Relaxed structures from a DFT study of Hf(OtBu)4 adsorbed on Ru(0001), with a quarter layer of O in hcp hollows (2×2)

They can include metastable forms and reference structures, such as a clean host or a free molecule. Learned potentials proposed many of the starting structures, and made any amorphous part.

A slab (C16H36HfO11Ru112), relaxed in r2SCAN+rVV10 with the first 56 atoms held:
176
Lattice="14.2712 0 0 -7.1356 12.3592 0 0 0 31" pbc="T T F"
Ru 4.077 0.589 5
Ru 11.213 0.589 5
Ru -0.51 1.471 5
Ru 6.626 1.471 5
Ru 2.039 2.354 5
Ru 9.174 2.354 5
Ru 4.587 3.237 5
Ru 11.723 3.237 5
Ru 0 4.12 5
Ru 7.136 4.12 5
Ru 2.548 5.003 5
Ru 9.684 5.003 5
Ru -2.039 5.885 5
Ru 5.097 5.885 5
Ru 0.51 6.768 5
Ru 7.645 6.768 5
Ru -4.077 7.651 5
Ru 3.058 7.651 5
Ru -1.529 8.534 5
Ru 5.607 8.534 5
Ru 1.019 9.416 5
Ru 8.155 9.416 5
Ru -3.568 10.299 5
Ru 3.568 10.299 5
Ru -1.019 11.182 5
Ru 6.116 11.182 5
Ru -5.606 12.065 5
Ru 1.529 12.065 5
Ru 5.606 0.294 7.126
Ru 12.742 0.294 7.126
Ru 1.019 1.177 7.126
Ru 8.155 1.177 7.126
Ru 3.568 2.06 7.126
Ru 10.703 2.06 7.126
Ru -1.019 2.943 7.126
Ru 6.116 2.943 7.126
Ru 1.529 3.825 7.126
Ru 8.665 3.825 7.126
Ru 4.077 4.708 7.126
Ru 11.213 4.708 7.126
Ru -0.51 5.591 7.126
Ru 6.626 5.591 7.126
Ru 2.039 6.474 7.126
Ru 9.174 6.474 7.126
Ru -2.549 7.357 7.126
Ru 4.587 7.357 7.126
Ru 0 8.239 7.126
Ru 7.136 8.239 7.126
Ru -4.587 9.122 7.126
Ru 2.548 9.122 7.126
Ru -2.039 10.005 7.126
Ru 5.097 10.005 7.126
Ru 0.51 10.888 7.126
Ru 7.645 10.888 7.126
Ru -4.077 11.771 7.126
Ru 3.058 11.771 7.126
Ru 4.076 0.585 9.218
Ru 9.174 2.351 9.218
Ru 0 4.117 9.218
Ru 5.096 5.882 9.216
Ru -4.077 7.647 9.218
Ru 1.02 9.415 9.217
Ru 6.116 11.179 9.217
Ru 11.23 0.608 9.286
Ru 6.635 1.441 9.276
Ru -0.538 1.476 9.286
Ru 2.057 2.373 9.276
Ru 4.558 3.242 9.277
Ru 11.732 3.207 9.286
Ru 7.152 4.141 9.276
Ru 2.559 4.972 9.276
Ru 9.655 5.008 9.277
Ru -2.022 5.905 9.28
Ru 7.653 6.738 9.275
Ru 0.48 6.773 9.276
Ru 3.076 7.67 9.275
Ru -1.521 8.502 9.275
Ru 5.576 8.537 9.277
Ru 8.173 9.437 9.275
Ru -3.598 10.305 9.276
Ru 3.575 10.269 9.277
Ru -1.001 11.202 9.275
Ru -5.597 12.035 9.28
Ru 1.5 12.068 9.281
Ru 1.023 1.173 11.304
Ru 6.114 2.941 11.271
Ru 11.209 4.711 11.304
Ru 2.038 6.471 11.271
Ru 7.134 8.236 11.27
Ru -2.04 10.002 11.269
Ru 3.053 11.764 11.304
Ru 5.701 0.274 11.372
Ru 12.711 0.377 11.363
Ru 8.087 1.114 11.365
Ru 10.795 2.041 11.365
Ru 3.551 2.146 11.361
Ru -1.077 2.873 11.364
Ru 1.628 3.814 11.363
Ru 8.623 3.91 11.361
Ru 4.02 4.64 11.372
Ru 6.717 5.572 11.373
Ru -0.53 5.679 11.365
Ru 9.106 6.414 11.36
Ru -2.455 7.35 11.367
Ru 4.557 7.438 11.371
Ru -0.06 8.169 11.371
Ru 2.637 9.089 11.362
Ru -4.617 9.207 11.371
Ru 5.042 9.926 11.361
Ru 7.737 10.857 11.366
Ru 0.468 10.965 11.365
Ru -4.126 11.694 11.366
O 4.08 0.585 12.505
O 9.177 2.359 12.496
O 0.006 4.112 12.497
O 5.098 5.883 12.505
O -4.077 7.65 12.505
O 1.019 9.413 12.505
O 6.109 11.177 12.496
H 0.626 1 13.318
H 11.549 4.447 13.321
H 3.099 12.2 13.317
H 2.316 1.323 13.934
H 10.415 5.754 13.91
H 2.546 10.565 13.917
C 1.253 1.422 14.149
C 10.864 4.789 14.142
C 3.149 11.442 14.144
H 0.984 2.473 14.257
H 10.09 4.029 14.257
H 4.196 11.161 14.264
H 8.306 1.036 14.384
H -0.724 5.503 14.4
H 7.659 11.1 14.401
H -1.756 6.848 14.925
H 0.535 11.827 14.918
H -4.943 11.324 14.962
C 8.334 0.294 15.183
C -1.382 5.857 15.195
C -5.994 11.497 15.208
C 0.864 0.623 15.395
C -2.532 4.878 15.394
C 2.625 12.163 15.389
O 13.755 0.803 15.621
O 10.593 0.914 15.638
O -2 3.598 15.651
H 7.965 0.761 16.099
H -0.799 5.939 16.114
H -6.234 10.954 16.125
Hf 12.209 1.768 16.252
H 10.442 6.29 16.418
H 2.065 10.336 16.427
H 2.712 1.041 16.461
C 1.637 1.176 16.592
C 10.864 5.296 16.575
C 2.707 11.206 16.578
H 1.432 2.242 16.716
H 10.044 4.586 16.708
H 3.735 10.861 16.717
H 1.325 0.654 17.499
H -2.806 5.309 17.486
H 2.389 11.725 17.484
O 12.216 1.752 18.162
H 10.071 1.297 19.611
C 12.178 1.764 19.573
H 11.064 3.612 19.639
H 13.631 0.174 19.715
H 0.059 1.802 19.739
H -1.448 3.821 19.662
H 3.994 12.238 19.67
C 11.001 0.903 20.023
C 11.999 3.208 20.031
C 13.495 1.191 20.087
H 10.921 0.889 21.112
H 11.977 3.273 21.12
H 13.512 1.168 21.179

A slab (C16H36HfO11Ru112), relaxed in r2SCAN+rVV10 with the first 56 atoms held:
176
Lattice="14.2712 0 0 -7.1356 12.3592 0 0 0 31" pbc="T T F"
Ru 4.077 0.589 5
Ru 11.213 0.589 5
Ru -0.51 1.471 5
Ru 6.626 1.471 5
Ru 2.039 2.354 5
Ru 9.174 2.354 5
Ru 4.587 3.237 5
Ru 11.723 3.237 5
Ru 0 4.12 5
Ru 7.136 4.12 5
Ru 2.548 5.003 5
Ru 9.684 5.003 5
Ru -2.039 5.885 5
Ru 5.097 5.885 5
Ru 0.51 6.768 5
Ru 7.645 6.768 5
Ru -4.077 7.651 5
Ru 3.058 7.651 5
Ru -1.529 8.534 5
Ru 5.607 8.534 5
Ru 1.019 9.416 5
Ru 8.155 9.416 5
Ru -3.568 10.299 5
Ru 3.568 10.299 5
Ru -1.019 11.182 5
Ru 6.116 11.182 5
Ru -5.606 12.065 5
Ru 1.529 12.065 5
Ru 5.606 0.294 7.126
Ru 12.742 0.294 7.126
Ru 1.019 1.177 7.126
Ru 8.155 1.177 7.126
Ru 3.568 2.06 7.126
Ru 10.703 2.06 7.126
Ru -1.019 2.943 7.126
Ru 6.116 2.943 7.126
Ru 1.529 3.825 7.126
Ru 8.665 3.825 7.126
Ru 4.077 4.708 7.126
Ru 11.213 4.708 7.126
Ru -0.51 5.591 7.126
Ru 6.626 5.591 7.126
Ru 2.039 6.474 7.126
Ru 9.174 6.474 7.126
Ru -2.549 7.357 7.126
Ru 4.587 7.357 7.126
Ru 0 8.239 7.126
Ru 7.136 8.239 7.126
Ru -4.587 9.122 7.126
Ru 2.548 9.122 7.126
Ru -2.039 10.005 7.126
Ru 5.097 10.005 7.126
Ru 0.51 10.888 7.126
Ru 7.645 10.888 7.126
Ru -4.077 11.771 7.126
Ru 3.058 11.771 7.126
Ru 4.083 0.579 9.222
Ru 11.233 0.592 9.246
Ru 6.619 1.453 9.235
Ru 9.173 2.351 9.246
Ru 0 4.11 9.224
Ru 5.097 5.885 9.214
Ru -4.093 7.652 9.197
Ru 1.023 9.417 9.229
Ru 6.116 11.18 9.217
Ru 1.505 12.063 9.246
Ru -0.532 1.479 9.274
Ru 2.058 2.381 9.273
Ru 4.577 3.248 9.274
Ru 11.729 3.238 9.27
Ru 7.141 4.132 9.278
Ru 2.563 4.981 9.281
Ru 9.683 5.007 9.278
Ru -2.031 5.878 9.266
Ru 7.645 6.743 9.274
Ru 0.486 6.768 9.281
Ru 3.075 7.671 9.28
Ru -1.52 8.522 9.265
Ru 5.583 8.541 9.281
Ru 8.172 9.438 9.271
Ru -3.578 10.303 9.292
Ru 3.577 10.275 9.264
Ru -1.023 11.187 9.303
Ru -5.592 12.037 9.278
Ru 1.025 1.181 11.273
Ru 10.709 1.981 11.328
Ru 6.173 2.919 11.275
Ru 8.631 3.868 11.325
Ru 9.101 6.42 11.341
Ru 2.043 6.476 11.289
Ru -2.477 7.327 11.274
Ru 7.138 8.245 11.281
Ru 0.479 10.922 11.35
Ru 3.027 11.849 11.308
Ru 5.725 0.29 11.355
Ru 12.76 0.354 11.352
Ru 8.163 1.14 11.37
Ru 3.547 2.167 11.354
Ru -1.088 2.85 11.353
Ru 1.635 3.805 11.367
Ru 4.037 4.648 11.373
Ru 11.184 4.734 11.384
Ru 6.713 5.581 11.368
Ru -0.538 5.663 11.358
Ru 4.563 7.447 11.372
Ru -0.053 8.155 11.354
Ru 2.655 9.108 11.368
Ru -4.625 9.206 11.356
Ru -2.056 9.941 11.406
Ru 5.04 9.953 11.371
Ru 7.747 10.869 11.37
Ru -4.13 11.713 11.366
O 4.09 0.635 12.458
O -0.004 4.105 12.467
O 5.111 5.895 12.509
O 1.032 9.377 12.484
O 6.141 11.172 12.509
O -4.056 7.638 12.555
O 9.651 0.864 12.715
H 9.27 3.24 13.279
H 11.687 2.522 13.399
O 11.197 5.188 13.572
H -1.028 11.912 13.558
O -2.063 9.321 13.655
H 1.322 6.671 13.796
H 7.912 7.951 13.961
H -3.533 11.558 13.982
C 9.338 3.799 14.238
H 8.725 4.697 14.188
Hf -2.638 7.269 14.16
H 0.138 10.768 14.252
C 11.706 2.946 14.411
H 8.624 9.52 14.362
C -0.803 11.291 14.431
C 10.793 4.154 14.522
H -1.536 3.219 14.638
H 0.271 4.517 14.581
C -1.928 10.314 14.728
C 1.339 7.071 14.823
H 1.187 8.149 14.755
C 8.094 8.662 14.777
C -3.253 11.034 14.892
H 8.924 3.117 14.983
H 11.379 2.153 15.087
O -1.021 6.754 15.083
H 7.126 9.005 15.149
H -4.029 10.315 15.131
H 2.325 6.872 15.248
H -0.67 11.974 15.273
O -4.085 7.615 15.399
H 8.001 6.031 15.491
C 0.42 4.885 15.594
C 0.24 6.4 15.642
H -3.196 11.771 15.698
H 1.432 4.623 15.912
C 8.888 7.972 15.887
H -0.586 9.138 15.932
C 10.914 4.658 15.961
C -1.554 9.62 16.035
H 10.272 5.51 16.149
H -2.329 4.942 16.177
H -0.281 4.386 16.266
C 8.119 6.726 16.321
H -2.293 8.881 16.351
H 10.631 3.853 16.641
H 7.121 7.02 16.653
H -1.487 10.368 16.828
H -4.709 9.809 16.864
H 8.613 6.216 17.149
C 0.295 6.854 17.102
C 9.064 8.873 17.11
H 0.325 7.938 17.199
H 8.091 9.109 17.544
H 1.188 6.447 17.581
H -0.581 6.482 17.636
H -4.61 8.353 17.861

A slab (C16H36HfO11Ru112), relaxed in r2SCAN+rVV10 with the first 56 atoms held:
176
Lattice="14.2712 0 0 -7.1356 12.3592 0 0 0 31" pbc="T T F"
Ru 4.077 0.589 5
Ru 11.213 0.589 5
Ru -0.51 1.471 5
Ru 6.626 1.471 5
Ru 2.039 2.354 5
Ru 9.174 2.354 5
Ru 4.587 3.237 5
Ru 11.723 3.237 5
Ru 0 4.12 5
Ru 7.136 4.12 5
Ru 2.548 5.003 5
Ru 9.684 5.003 5
Ru -2.039 5.885 5
Ru 5.097 5.885 5
Ru 0.51 6.768 5
Ru 7.645 6.768 5
Ru -4.077 7.651 5
Ru 3.058 7.651 5
Ru -1.529 8.534 5
Ru 5.607 8.534 5
Ru 1.019 9.416 5
Ru 8.155 9.416 5
Ru -3.568 10.299 5
Ru 3.568 10.299 5
Ru -1.019 11.182 5
Ru 6.116 11.182 5
Ru -5.606 12.065 5
Ru 1.529 12.065 5
Ru 5.606 0.294 7.126
Ru 12.742 0.294 7.126
Ru 1.019 1.177 7.126
Ru 8.155 1.177 7.126
Ru 3.568 2.06 7.126
Ru 10.703 2.06 7.126
Ru -1.019 2.943 7.126
Ru 6.116 2.943 7.126
Ru 1.529 3.825 7.126
Ru 8.665 3.825 7.126
Ru 4.077 4.708 7.126
Ru 11.213 4.708 7.126
Ru -0.51 5.591 7.126
Ru 6.626 5.591 7.126
Ru 2.039 6.474 7.126
Ru 9.174 6.474 7.126
Ru -2.549 7.357 7.126
Ru 4.587 7.357 7.126
Ru 0 8.239 7.126
Ru 7.136 8.239 7.126
Ru -4.587 9.122 7.126
Ru 2.548 9.122 7.126
Ru -2.039 10.005 7.126
Ru 5.097 10.005 7.126
Ru 0.51 10.888 7.126
Ru 7.645 10.888 7.126
Ru -4.077 11.771 7.126
Ru 3.058 11.771 7.126
Ru 4.079 0.587 9.217
Ru 9.173 2.352 9.218
Ru 0 4.117 9.218
Ru 5.097 5.882 9.219
Ru -4.08 7.649 9.217
Ru 1.019 9.411 9.217
Ru 6.116 11.178 9.218
Ru 11.232 0.609 9.273
Ru 6.634 1.441 9.277
Ru -0.54 1.477 9.274
Ru 2.057 2.374 9.278
Ru 4.559 3.242 9.285
Ru 11.732 3.206 9.273
Ru 7.152 4.14 9.283
Ru 2.558 4.973 9.284
Ru 9.653 5.008 9.278
Ru -2.023 5.906 9.274
Ru 7.653 6.738 9.284
Ru 0.481 6.773 9.278
Ru 3.075 7.67 9.284
Ru -1.521 8.503 9.275
Ru 5.577 8.537 9.284
Ru 8.173 9.436 9.276
Ru -3.597 10.305 9.276
Ru 3.577 10.268 9.277
Ru -1.001 11.202 9.275
Ru -5.596 12.036 9.274
Ru 1.5 12.068 9.274
Ru 1.016 1.174 11.27
Ru 6.117 2.936 11.304
Ru 11.212 4.704 11.269
Ru 2.033 6.471 11.304
Ru 7.136 8.241 11.304
Ru -2.041 10.003 11.27
Ru 3.057 11.77 11.269
Ru 5.696 0.263 11.363
Ru 12.712 0.38 11.368
Ru 8.107 1.097 11.356
Ru 10.798 2.039 11.37
Ru 3.53 2.139 11.367
Ru -1.081 2.872 11.368
Ru 1.619 3.796 11.369
Ru 8.645 3.911 11.367
Ru 4.02 4.638 11.367
Ru 6.718 5.574 11.369
Ru -0.555 5.67 11.355
Ru 9.123 6.4 11.367
Ru -2.455 7.337 11.372
Ru 4.555 7.438 11.367
Ru -0.067 8.179 11.362
Ru 2.641 9.112 11.368
Ru -4.605 9.208 11.362
Ru 5.031 9.944 11.367
Ru 7.742 10.883 11.357
Ru 0.48 10.972 11.37
Ru -4.137 11.701 11.37
O 4.08 0.585 12.502
O 9.176 2.343 12.498
O -0.007 4.121 12.497
O 5.097 5.883 12.514
O -4.078 7.65 12.502
O 1.019 9.413 12.502
O 6.124 11.184 12.497
H 6.082 3.306 13.377
H 2.368 6.307 13.382
H 6.828 8.053 13.375
H 0.606 6.355 13.845
H 6.947 1.774 13.852
H 7.727 9.558 13.869
C 6.232 2.532 14.174
C 1.622 6.576 14.175
C 7.421 8.559 14.18
H 2.718 4.034 14.324
H 7.838 4.789 14.324
H 4.666 8.846 14.309
H 5.266 2.065 14.365
H 1.718 7.644 14.369
H 8.304 7.949 14.371
H 8.819 3.381 14.765
H 1.007 3.918 14.769
H 5.403 10.386 14.783
C 8.024 4.046 15.106
C 1.986 4.258 15.108
C 5.213 9.361 15.106
C 6.746 3.275 15.409
C 1.985 5.751 15.411
C 6.511 8.623 15.409
O 5.747 4.18 15.813
O 3.273 6.137 15.823
O 6.21 7.302 15.788
H 2.267 3.7 16.005
H 8.36 4.572 16.003
H 4.581 9.379 15.997
H -0.021 5.805 16.245
H 7.738 1.539 16.26
H 7.525 10.327 16.296
Hf 5.081 5.879 16.422
C 6.971 2.265 16.534
C 0.997 6.08 16.529
C 7.269 9.297 16.551
H 6.043 1.734 16.755
H 1.025 7.147 16.755
H 8.186 8.749 16.771
H 7.291 2.792 17.435
H 1.27 5.526 17.43
H 6.645 9.303 17.447
O 5.102 5.896 18.336
H 3.223 4.576 19.636
H 5.591 3.726 19.738
C 4.997 5.802 19.74
H 2.901 6.317 19.712
H 6.934 4.866 19.925
H 6.477 7.343 20.044
H 4.811 7.939 19.975
C 3.54 5.516 20.09
C 5.899 4.663 20.207
C 5.448 7.13 20.338
H 3.403 5.442 21.171
H 5.851 4.544 21.291
H 5.393 7.108 21.428

A slab (C16H36HfO11Ru112), relaxed in r2SCAN+rVV10 with the first 56 atoms held:
176
Lattice="14.2712 0 0 -7.1356 12.3592 0 0 0 31" pbc="T T F"
Ru 4.077 0.589 5
Ru 11.213 0.589 5
Ru -0.51 1.471 5
Ru 6.626 1.471 5
Ru 2.039 2.354 5
Ru 9.174 2.354 5
Ru 4.587 3.237 5
Ru 11.723 3.237 5
Ru 0 4.12 5
Ru 7.136 4.12 5
Ru 2.548 5.003 5
Ru 9.684 5.003 5
Ru -2.039 5.885 5
Ru 5.097 5.885 5
Ru 0.51 6.768 5
Ru 7.645 6.768 5
Ru -4.077 7.651 5
Ru 3.058 7.651 5
Ru -1.529 8.534 5
Ru 5.607 8.534 5
Ru 1.019 9.416 5
Ru 8.155 9.416 5
Ru -3.568 10.299 5
Ru 3.568 10.299 5
Ru -1.019 11.182 5
Ru 6.116 11.182 5
Ru -5.606 12.065 5
Ru 1.529 12.065 5
Ru 5.606 0.294 7.126
Ru 12.742 0.294 7.126
Ru 1.019 1.177 7.126
Ru 8.155 1.177 7.126
Ru 3.568 2.06 7.126
Ru 10.703 2.06 7.126
Ru -1.019 2.943 7.126
Ru 6.116 2.943 7.126
Ru 1.529 3.825 7.126
Ru 8.665 3.825 7.126
Ru 4.077 4.708 7.126
Ru 11.213 4.708 7.126
Ru -0.51 5.591 7.126
Ru 6.626 5.591 7.126
Ru 2.039 6.474 7.126
Ru 9.174 6.474 7.126
Ru -2.549 7.357 7.126
Ru 4.587 7.357 7.126
Ru 0 8.239 7.126
Ru 7.136 8.239 7.126
Ru -4.587 9.122 7.126
Ru 2.548 9.122 7.126
Ru -2.039 10.005 7.126
Ru 5.097 10.005 7.126
Ru 0.51 10.888 7.126
Ru 7.645 10.888 7.126
Ru -4.077 11.771 7.126
Ru 3.058 11.771 7.126
Ru 4.077 0.585 9.217
Ru 9.175 2.352 9.217
Ru -0.001 4.117 9.218
Ru 5.098 5.881 9.217
Ru -4.077 7.65 9.219
Ru 1.019 9.413 9.216
Ru 6.114 11.179 9.218
Ru 11.232 0.607 9.281
Ru 6.634 1.442 9.276
Ru -0.54 1.476 9.278
Ru 2.054 2.376 9.276
Ru 4.557 3.243 9.279
Ru 11.733 3.206 9.277
Ru 7.154 4.141 9.278
Ru 2.557 4.973 9.277
Ru 9.655 5.008 9.277
Ru -2.021 5.906 9.277
Ru 7.654 6.738 9.276
Ru 0.479 6.772 9.278
Ru 3.077 7.67 9.276
Ru -1.522 8.504 9.28
Ru 5.577 8.538 9.276
Ru 8.174 9.437 9.276
Ru -3.597 10.302 9.282
Ru 3.578 10.269 9.278
Ru -1.002 11.2 9.283
Ru -5.598 12.035 9.276
Ru 1.501 12.067 9.283
Ru 1.016 1.176 11.271
Ru 6.111 2.946 11.298
Ru 11.212 4.707 11.272
Ru 2.037 6.471 11.271
Ru 7.134 8.237 11.27
Ru -2.043 10.003 11.304
Ru 3.06 11.768 11.303
Ru 5.698 0.276 11.356
Ru 12.722 0.381 11.367
Ru 8.098 1.108 11.352
Ru 3.523 2.145 11.36
Ru 10.8 2.05 11.367
Ru -1.077 2.875 11.373
Ru 1.619 3.807 11.374
Ru 8.645 3.917 11.364
Ru 4.01 4.649 11.365
Ru 6.719 5.586 11.367
Ru -0.539 5.674 11.372
Ru 9.116 6.406 11.373
Ru -2.458 7.328 11.367
Ru 4.557 7.441 11.372
Ru -0.054 8.162 11.364
Ru 2.642 9.092 11.364
Ru -4.628 9.201 11.368
Ru 5.048 9.929 11.363
Ru 7.738 10.869 11.373
Ru 0.48 10.972 11.36
Ru -4.147 11.706 11.364
O 4.077 0.592 12.491
O 9.168 2.355 12.496
O -0.001 4.118 12.507
O 5.098 5.882 12.51
O -4.075 7.651 12.508
O 1.021 9.416 12.497
O 6.116 11.181 12.506
H 5.948 3.42 13.277
H -1.989 10.513 13.331
H 2.729 12.086 13.328
H 7.049 2.072 13.818
C 6.134 2.624 14.047
H 4.178 11.193 13.981
H 5.281 1.946 14.077
H -2.566 8.949 14.055
H -0.858 9.453 14.222
C -1.893 9.796 14.187
H 2.523 10.565 14.239
C 3.139 11.462 14.166
H 10.527 1.856 14.462
H -3.739 11.853 14.525
H 7.393 5.05 14.618
H 4.846 4.896 15.015
H 11.986 1.058 15.082
H 8.415 3.681 15.093
H -4.39 10.347 15.201
C 10.931 1.261 15.283
C 6.304 3.344 15.392
C 7.523 4.255 15.358
C -2.249 10.594 15.445
C -3.665 11.15 15.356
C 3.008 12.324 15.425
O 8.781 0.275 15.607
O -1.342 11.67 15.565
C 5.039 4.111 15.749
H 4.182 3.434 15.772
H 10.857 1.845 16.203
O 6.513 2.32 16.349
H 7.675 4.711 16.337
H -3.918 11.676 16.279
Hf 7.065 0.458 16.461
H 4.551 11.254 16.519
H -2.785 8.836 16.605
C 3.497 11.515 16.625
H 5.147 4.566 16.735
H -1.076 9.295 16.719
C -2.096 9.68 16.66
H 2.916 10.595 16.724
H 3.371 12.103 17.537
H -2.305 10.244 17.571
O 7.183 0.002 18.311
C 7.2 0.031 19.728
H 9.3 0.526 19.806
H 5.731 1.611 19.816
H 7.405 2.18 19.785
H 1.827 11.146 19.813
H -0.574 10.331 19.856
H -1.899 11.507 19.883
C 6.739 1.412 20.182
C -0.884 11.308 20.231
C 1.492 12.114 20.187
H 6.735 1.483 21.271
H -0.893 11.276 21.322
H 1.555 12.108 21.277

A slab (O7Ru112), relaxed in r2SCAN+rVV10 with the first 56 atoms held:
119
Lattice="14.2712 0 0 -7.1356 12.3592 0 0 0 24" pbc="T T F"
Ru 4.077 0.589 5
Ru 11.213 0.589 5
Ru -0.51 1.471 5
Ru 6.626 1.471 5
Ru 2.039 2.354 5
Ru 9.174 2.354 5
Ru 4.587 3.237 5
Ru 11.723 3.237 5
Ru 0 4.12 5
Ru 7.136 4.12 5
Ru 2.548 5.003 5
Ru 9.684 5.003 5
Ru -2.039 5.885 5
Ru 5.097 5.885 5
Ru 0.51 6.768 5
Ru 7.645 6.768 5
Ru -4.077 7.651 5
Ru 3.058 7.651 5
Ru -1.529 8.534 5
Ru 5.607 8.534 5
Ru 1.019 9.416 5
Ru 8.155 9.416 5
Ru -3.568 10.299 5
Ru 3.568 10.299 5
Ru -1.019 11.182 5
Ru 6.116 11.182 5
Ru -5.606 12.065 5
Ru 1.529 12.065 5
Ru 5.606 0.294 7.126
Ru 12.742 0.294 7.126
Ru 1.019 1.177 7.126
Ru 8.155 1.177 7.126
Ru 3.568 2.06 7.126
Ru 10.703 2.06 7.126
Ru -1.019 2.943 7.126
Ru 6.116 2.943 7.126
Ru 1.529 3.825 7.126
Ru 8.665 3.825 7.126
Ru 4.077 4.708 7.126
Ru 11.213 4.708 7.126
Ru -0.51 5.591 7.126
Ru 6.626 5.591 7.126
Ru 2.039 6.474 7.126
Ru 9.174 6.474 7.126
Ru -2.549 7.357 7.126
Ru 4.587 7.357 7.126
Ru 0 8.239 7.126
Ru 7.136 8.239 7.126
Ru -4.587 9.122 7.126
Ru 2.548 9.122 7.126
Ru -2.039 10.005 7.126
Ru 5.097 10.005 7.126
Ru 0.51 10.888 7.126
Ru 7.645 10.888 7.126
Ru -4.077 11.771 7.126
Ru 3.058 11.771 7.126
Ru 4.081 0.582 9.218
Ru 6.62 1.451 9.243
Ru 11.738 3.223 9.243
Ru 0 4.113 9.218
Ru 5.095 5.885 9.216
Ru -4.08 7.65 9.216
Ru 1.018 9.415 9.22
Ru 6.115 11.181 9.223
Ru 11.23 0.6 9.253
Ru -0.541 1.484 9.282
Ru 2.058 2.377 9.279
Ru 9.175 2.351 9.254
Ru 4.571 3.243 9.279
Ru 7.14 4.131 9.263
Ru 2.56 4.975 9.282
Ru 9.669 5.009 9.264
Ru -2.031 5.896 9.278
Ru 7.651 6.742 9.28
Ru 0.479 6.769 9.28
Ru 3.071 7.674 9.279
Ru -1.524 8.5 9.278
Ru 5.577 8.541 9.28
Ru 8.175 9.434 9.276
Ru -3.598 10.303 9.277
Ru 3.573 10.279 9.263
Ru -1.004 11.209 9.282
Ru -5.595 12.037 9.276
Ru 1.507 12.063 9.255
Ru 1.021 1.179 11.274
Ru 6.18 2.923 11.274
Ru 8.641 3.889 11.31
Ru 11.169 4.65 11.274
Ru 2.035 6.475 11.277
Ru 7.13 8.244 11.277
Ru -2.041 10.002 11.274
Ru 3.028 11.852 11.315
Ru 5.734 0.276 11.372
Ru 12.753 0.36 11.366
Ru 8.158 1.148 11.394
Ru 10.722 2.033 11.397
Ru 3.552 2.144 11.369
Ru -1.104 2.853 11.372
Ru 1.626 3.801 11.373
Ru 4.029 4.64 11.374
Ru 6.716 5.57 11.369
Ru -0.548 5.66 11.368
Ru 9.117 6.403 11.366
Ru -2.464 7.326 11.373
Ru 4.554 7.449 11.369
Ru -0.069 8.156 11.369
Ru 2.636 9.116 11.37
Ru -4.616 9.202 11.37
Ru 5.031 9.949 11.368
Ru 0.462 10.93 11.366
Ru 7.748 10.868 11.37
Ru -4.126 11.703 11.368
O 4.102 0.587 12.483
O -0.01 4.101 12.482
O 5.101 5.893 12.493
O -4.082 7.641 12.497
O 1.013 9.391 12.499
O 6.133 11.17 12.498
O 9.68 0.892 12.701

The free adsorbate (C16H36HfO4), relaxed in r2SCAN+rVV10:
57
C16H36HfO4
Hf 0.044 -0.012 -0.449
C -2.232 1.85 2.509
C -2.473 0.646 1.604
C -3.655 0.898 0.672
C -2.698 -0.616 2.431
O -1.318 0.456 0.814
H -3.095 2.037 3.151
H -1.359 1.675 3.139
H -2.05 2.741 1.905
H -3.47 1.785 0.064
H -4.576 1.05 1.238
H -3.794 0.046 0.004
H -2.845 -1.473 1.771
H -3.578 -0.516 3.069
H -1.829 -0.81 3.062
C 1.876 3.189 -2.515
C 0.78 2.933 -1.487
C -0.491 3.697 -1.845
C 1.255 3.315 -0.086
O 0.48 1.548 -1.505
H 2.768 2.614 -2.261
H 1.538 2.88 -3.505
H 2.142 4.248 -2.55
H -0.848 3.387 -2.829
H -1.272 3.484 -1.112
H -0.313 4.774 -1.861
H 0.475 3.097 0.648
H 2.149 2.743 0.174
H 1.497 4.379 -0.024
C 3.912 -0.278 0.871
C 2.618 -0.838 1.455
C 2.74 -2.341 1.689
C 2.252 -0.117 2.75
O 1.582 -0.622 0.52
H 4.748 -0.429 1.557
H 4.141 -0.773 -0.073
H 3.806 0.792 0.682
H 2.973 -2.847 0.751
H 1.798 -2.738 2.072
H 3.53 -2.562 2.409
H 3.022 -0.261 3.511
H 2.142 0.953 2.564
H 1.305 -0.499 3.135
C -0.545 -3.595 -0.711
C -0.892 -2.743 -1.93
C -2.384 -2.827 -2.237
C -0.066 -3.171 -3.138
O -0.581 -1.392 -1.644
H -0.763 -4.65 -0.89
H 0.516 -3.495 -0.474
H -1.125 -3.266 0.154
H -2.677 -3.85 -2.48
H -2.628 -2.183 -3.083
H -2.962 -2.495 -1.373
H -0.279 -4.206 -3.412
H 0.999 -3.083 -2.913
H -0.291 -2.53 -3.991
